Relaxed point defects in LuHf2Ta4N8 (Cmcm)

Each is one defect in a periodic cell, named by the atoms that it adds and removes. Nearby atoms may have rearranged, and its site needn't be the most stable one. Unless it was free, the lattice is the bulk crystal's, which may come from another functional.

One interstitial He atom (HeHf12Lu6N48Ta24), relaxed in r2SCAN with the lattice free:
91
Lattice="9.2026 5.314 0 9.2026 -5.314 0 0 -0.0001 -10.6446" pbc="T T T"
N 7.661 -4.397 -9.274
N 10.744 -4.394 -9.273
N 6.135 -1.842 -9.294
N 9.202 -1.822 -9.32
N 12.268 -1.818 -9.305
N 4.576 0.931 -9.263
N 7.694 0.931 -9.263
N 10.729 0.92 -9.273
N 13.812 0.917 -9.274
N 6.135 3.494 -9.32
N 9.204 3.496 -9.305
N 12.27 3.492 -9.32
Ta 9.203 -3.597 -7.989
Ta 1.492 -0.862 -7.989
Ta 4.642 -0.863 -7.986
Ta 7.628 -0.863 -7.986
Ta 10.779 -0.862 -7.989
Ta 13.761 -0.861 -7.989
Ta 6.135 1.719 -7.987
Ta 12.27 1.717 -7.989
Ta 3.064 1.763 -7.987
Ta 9.206 1.763 -7.987
Ta 15.338 1.757 -7.987
Ta 7.711 4.453 -7.989
N 7.661 -4.395 -6.705
N 10.744 -4.394 -6.705
N 6.135 -1.822 -6.671
N 9.203 -1.821 -6.659
N 12.269 -1.819 -6.673
N 4.592 0.921 -6.702
N 7.679 0.921 -6.702
N 10.729 0.92 -6.704
N 13.811 0.919 -6.705
N 6.135 3.493 -6.659
N 9.203 3.495 -6.673
N 12.27 3.493 -6.659
Hf 7.669 -2.676 -5.328
Hf 10.736 -2.676 -5.329
Lu 3.067 -0.019 -5.329
Lu 9.203 -0.019 -5.329
Lu 15.338 -0.019 -5.329
Hf 4.601 2.638 -5.329
Hf 7.669 2.638 -5.329
Hf 10.736 2.638 -5.329
Hf 13.804 2.638 -5.328
N 6.135 -3.531 -3.999
N 9.203 -3.533 -3.985
N 12.27 -3.531 -3.999
N 4.592 -0.959 -3.955
N 7.678 -0.959 -3.955
N 10.729 -0.958 -3.953
N 13.811 -0.956 -3.953
N 6.135 1.785 -3.986
N 9.203 1.783 -3.999
N 12.269 1.781 -3.985
N 7.662 4.358 -3.953
N 10.744 4.356 -3.953
Ta 6.135 -1.757 -2.671
Ta 9.205 -1.801 -2.671
Ta 12.27 -1.755 -2.669
Ta 1.491 0.824 -2.669
Ta 4.642 0.825 -2.671
Ta 7.628 0.825 -2.671
Ta 10.779 0.824 -2.669
Ta 13.762 0.823 -2.669
Ta 16.914 0.823 -2.669
Ta 6.135 3.519 -2.671
Ta 12.267 3.513 -2.671
Ta 9.203 3.559 -2.669
N 9.204 -3.534 -1.352
N 4.577 -0.969 -1.395
N 7.694 -0.969 -1.395
N 10.729 -0.958 -1.384
N 13.812 -0.955 -1.384
N 6.135 1.804 -1.364
N 12.269 1.78 -1.352
N 7.661 4.359 -1.384
N 10.744 4.356 -1.384
N 6.135 -3.531 -1.337
N 12.27 -3.53 -1.337
N 9.202 1.784 -1.337
Hf 7.673 -2.685 -0.006
Hf 10.736 -2.676 -0.006
Lu 3.062 -0.019 -0.007
He 6.135 -0.017 -0.006
Lu 9.208 -0.019 -0.007
Lu 15.338 -0.019 -0.007
Hf 4.597 2.648 -0.007
Hf 7.674 2.648 -0.007
Hf 10.736 2.638 -0.006
Hf 13.799 2.629 -0.006
